Relaxed structures: Im-3m Cs(100) on Fm-3m MgO(100)

2 cells of Cs(100) on 9 of MgO(100), with [011] along [011]; the film is strained by +1.9% and +1.9% in the plane and −0.7% along its normal. The learned potential PET-MAD placed the film on the substrate, for up to three pairs of terminations. DFT then relaxed up to 6 Å on each side of the interface, with the rest of the substrate held and the rest of the film rigid, and the same atoms of each slab alone.

The interface (Cs8Mg81O81), relaxed in r2SCAN+rVV10:
170
Lattice="8.8772 0 0 0 8.8772 0 0 0 43.2" pbc="T T F"
Mg 2.956 0 7.236
Mg 5.915 0 7.236
Mg 8.875 0 7.236
O 1.477 1.479 7.22
O 4.436 1.479 7.22
O 7.396 1.479 7.22
Mg 2.956 2.959 7.236
Mg 5.915 2.959 7.236
Mg 8.875 2.959 7.236
O 1.477 4.438 7.22
O 4.436 4.438 7.22
O 7.396 4.438 7.22
Mg 2.956 5.918 7.236
Mg 5.915 5.918 7.236
Mg 8.875 5.918 7.236
O 1.477 7.397 7.22
O 4.436 7.397 7.22
O 7.396 7.397 7.22
O 2.956 -0.001 9.343
O 5.915 -0.001 9.343
O 8.874 -0.001 9.343
Mg 1.477 1.479 9.324
Mg 4.436 1.479 9.324
Mg 7.395 1.479 9.324
O 2.956 2.958 9.343
O 5.915 2.958 9.343
O 8.874 2.958 9.343
Mg 1.477 4.439 9.324
Mg 4.436 4.439 9.324
Mg 7.395 4.439 9.324
O 2.956 5.918 9.343
O 5.915 5.918 9.343
O 8.874 5.918 9.343
Mg 1.477 7.397 9.324
Mg 4.436 7.397 9.324
Mg 7.395 7.397 9.324
Mg 2.957 0 11.418
Mg 5.916 0 11.418
Mg 8.875 0 11.418
O 1.478 1.479 11.436
O 4.437 1.479 11.436
O 7.396 1.479 11.436
Mg 2.957 2.959 11.418
Mg 5.916 2.959 11.418
Mg 8.875 2.959 11.418
O 1.478 4.438 11.436
O 4.437 4.438 11.436
O 7.396 4.438 11.436
Mg 2.957 5.918 11.418
Mg 5.916 5.918 11.418
Mg 8.875 5.918 11.418
O 1.478 7.397 11.436
O 4.437 7.397 11.436
O 7.396 7.397 11.436
O 0 0 13.518
O 2.959 0 13.518
O 5.918 0 13.518
Mg 1.48 1.48 13.518
Mg 4.439 1.48 13.518
Mg 7.398 1.48 13.518
O 0 2.959 13.518
O 2.959 2.959 13.518
O 5.918 2.959 13.518
Mg 1.48 4.439 13.518
Mg 4.439 4.439 13.518
Mg 7.398 4.439 13.518
O 0 5.918 13.518
O 2.959 5.918 13.518
O 5.918 5.918 13.518
Mg 1.48 7.398 13.518
Mg 4.439 7.398 13.518
Mg 7.398 7.398 13.518
Mg 0 0 15.611
Mg 2.959 0 15.611
Mg 5.918 0 15.611
O 1.48 1.48 15.611
O 4.439 1.48 15.611
O 7.398 1.48 15.611
Mg 0 2.959 15.611
Mg 2.959 2.959 15.611
Mg 5.918 2.959 15.611
O 1.48 4.439 15.611
O 4.439 4.439 15.611
O 7.398 4.439 15.611
Mg 0 5.918 15.611
Mg 2.959 5.918 15.611
Mg 5.918 5.918 15.611
O 1.48 7.398 15.611
O 4.439 7.398 15.611
O 7.398 7.398 15.611
O 0 0 17.703
O 2.959 0 17.703
O 5.918 0 17.703
Mg 1.48 1.48 17.703
Mg 4.439 1.48 17.703
Mg 7.398 1.48 17.703
O 0 2.959 17.703
O 2.959 2.959 17.703
O 5.918 2.959 17.703
Mg 1.48 4.439 17.703
Mg 4.439 4.439 17.703
Mg 7.398 4.439 17.703
O 0 5.918 17.703
O 2.959 5.918 17.703
O 5.918 5.918 17.703
Mg 1.48 7.398 17.703
Mg 4.439 7.398 17.703
Mg 7.398 7.398 17.703
O 1.479 1.479 19.803
O 4.439 1.479 19.803
O 7.399 1.479 19.804
Mg 0 2.959 19.802
Mg 2.959 2.959 19.799
Mg 5.919 2.959 19.803
O 1.479 4.439 19.805
O 4.439 4.439 19.804
O 7.399 4.439 19.805
Mg 0 5.918 19.803
Mg 2.959 5.918 19.802
Mg 5.919 5.918 19.802
O 1.479 7.397 19.805
O 4.439 7.397 19.804
O 7.399 7.396 19.805
Mg 0 8.876 19.802
Mg 2.959 8.876 19.803
Mg 5.919 8.876 19.801
O 2.96 0 21.902
Mg 1.48 1.476 21.904
Mg 4.441 1.477 21.9
Mg 7.398 1.482 21.906
O 0.004 2.96 21.904
O 2.957 2.961 21.891
O 5.918 2.958 21.902
Mg 1.478 4.439 21.907
Mg 4.442 4.438 21.904
Mg 7.397 4.436 21.91
O 0 5.918 21.91
O 2.958 5.914 21.904
O 5.921 5.921 21.904
Mg 1.482 7.398 21.91
Mg 4.436 7.398 21.906
Mg 7.399 7.396 21.909
O 5.923 8.873 21.898
O 8.874 8.874 21.904
Mg 2.973 2.945 23.943
Mg 0.014 0.008 23.987
Mg 5.906 0.012 23.965
O 1.484 1.488 24.025
O 4.439 1.48 24.009
O 7.397 1.47 24.021
Mg 5.922 2.957 24.016
Mg 8.866 2.953 23.995
O 4.43 4.434 24.025
O 7.4 4.44 24.013
Mg 0.005 5.913 23.999
Mg 2.965 5.93 23.994
Mg 5.91 5.904 23.988
O 1.478 7.396 24.014
O 4.447 7.398 24.02
Mg 2.961 8.873 24.017
O 1.49 4.429 24.073
O 7.394 7.401 24.086
Cs 2.151 3.786 27.394
Cs 7.112 7.695 27.372
Cs 6.724 3.359 30.096
Cs 2.573 8.091 30.095
Cs 2.436 3.499 32.807
Cs 6.875 7.937 32.807
Cs 6.875 3.503 35.864
Cs 2.436 7.941 35.864

The strained slab of Im-3m Cs(100) alone (Cs8), relaxed in r2SCAN+rVV10:
8
Lattice="8.8772 0 0 0 8.8772 0 0 0 22.4" pbc="T T F"
Cs 2.559 3.512 6.55
Cs 6.987 7.929 6.55
Cs 6.928 3.487 9.663
Cs 2.494 7.918 9.656
Cs 2.45 3.484 12.793
Cs 6.888 7.923 12.793
Cs 6.889 3.489 15.85
Cs 2.45 7.927 15.85
